Relaxed surfaces of CsAgTe (Pmma)

Miller indices refer to the conventional cell with roughly a = 5.9 Å, b = 5.2 Å, c = 7.7 Å. A slab's termination, or an adsorbate's site, needn't be the most stable one. Unless it was free, the lattice is the bulk crystal's, which may come from another functional.

A (001) slab (4 Ag, 4 Cs and 4 Te atoms), relaxed in r2SCAN+rVV10:
12
Lattice="5.2376 0 0 0 5.903 0 0 0 28.83" pbc="T T F"
Cs 0 4.427 8.167
Te 2.619 1.476 8.372
Ag 2.619 0.006 10.576
Ag 2.619 2.946 10.576
Te 2.619 4.427 12.771
Cs 0 1.476 12.971
Cs 0 4.427 15.86
Te 2.619 1.476 16.059
Ag 2.619 2.957 18.254
Ag 2.619 5.897 18.254
Te 2.619 4.427 20.458
Cs 0 1.476 20.663

A (210) slab (10 Ag, 10 Cs and 10 Te atoms), relaxed in r2SCAN+rVV10:
30
Lattice="7.6703 0 0 0 12.0239 0 0 0 29.2366" pbc="T T F"
Te 6.031 0.649 8.316
Cs 2.45 2.118 9.212
Cs 5.397 8.871 9.306
Ag 6.177 2.992 9.489
Ag 0.198 11.484 9.749
Te 5.876 5.306 10.697
Te 2.302 10.387 10.884
Ag 7.652 3.785 11.941
Cs 2.281 6.681 12.001
Ag 0.043 9.798 12.138
Cs 5.246 0.749 12.23
Te 2.136 2.871 13.173
Te 5.473 9.091 13.369
Cs 5.255 5.322 14.53
Ag 0 2.281 14.618
Ag 0 8.293 14.618
Cs 2.415 11.265 14.706
Te 2.197 7.496 15.868
Te 5.534 1.692 16.063
Cs 2.425 3.814 17.006
Ag 7.627 6.789 17.099
Cs 5.389 9.905 17.236
Ag 0.018 0.778 17.296
Te 5.368 6.2 18.352
Te 1.794 11.281 18.539
Ag 7.473 5.103 19.487
Ag 1.493 1.571 19.747
Cs 2.274 7.715 19.93
Cs 5.221 2.445 20.025
Te 1.64 3.914 20.92

A (010) slab (6 Ag, 6 Cs and 6 Te atoms), relaxed in r2SCAN+rVV10:
18
Lattice="5.903 0 0 0 7.6703 0 0 0 32.0928" pbc="T T F"
Cs 1.476 2.944 8.54
Te 4.427 2.363 10.712
Ag 2.983 0.137 10.751
Ag 5.871 0.137 10.751
Te 1.476 5.666 10.922
Cs 1.476 2.417 13.43
Cs 4.427 5.347 13.411
Ag 0 0 16.046
Ag 2.951 0 16.046
Te 4.427 2.2 15.999
Te 1.476 5.471 16.093
Cs 1.476 2.323 18.681
Cs 4.427 5.253 18.662
Te 4.427 2.004 21.17
Ag 0.032 7.533 21.342
Ag 2.919 7.533 21.342
Te 1.476 5.307 21.38
Cs 4.427 4.727 23.552

A (012) slab (10 Ag, 10 Cs and 10 Te atoms), relaxed in r2SCAN+rVV10 with the first 16 atoms held:
30
Lattice="5.903 0 0 0 12.9832 0 0 0 32.3049" pbc="T T F"
Cs 4.427 7.345 12.677
Ag 0 10.87 13.058
Ag 2.951 10.87 13.058
Cs 1.476 1.412 13.439
Te 1.476 5.346 14.379
Te 4.427 12.169 14.832
Cs 4.427 3.12 15.771
Ag 0 6.644 16.152
Ag 2.951 6.644 16.152
Cs 1.476 10.169 16.534
Te 1.476 1.12 17.473
Te 4.427 7.943 17.926
Cs 4.427 11.877 18.866
Ag 0 2.419 19.247
Ag 2.951 2.419 19.247
Cs 1.476 5.943 19.628
Te 1.476 0.891 8.342
Cs 4.427 11.644 9.426
Ag 2.984 2.17 10.054
Ag 5.87 2.17 10.054
Cs 1.476 5.506 10.33
Te 1.476 9.521 11.291
Te 4.427 3.579 11.804
Te 1.476 9.71 20.501
Te 4.427 3.768 21.014
Cs 4.427 7.783 21.975
Ag 0.033 11.118 22.251
Ag 2.919 11.118 22.251
Cs 1.476 1.645 22.879
Te 4.427 12.398 23.963
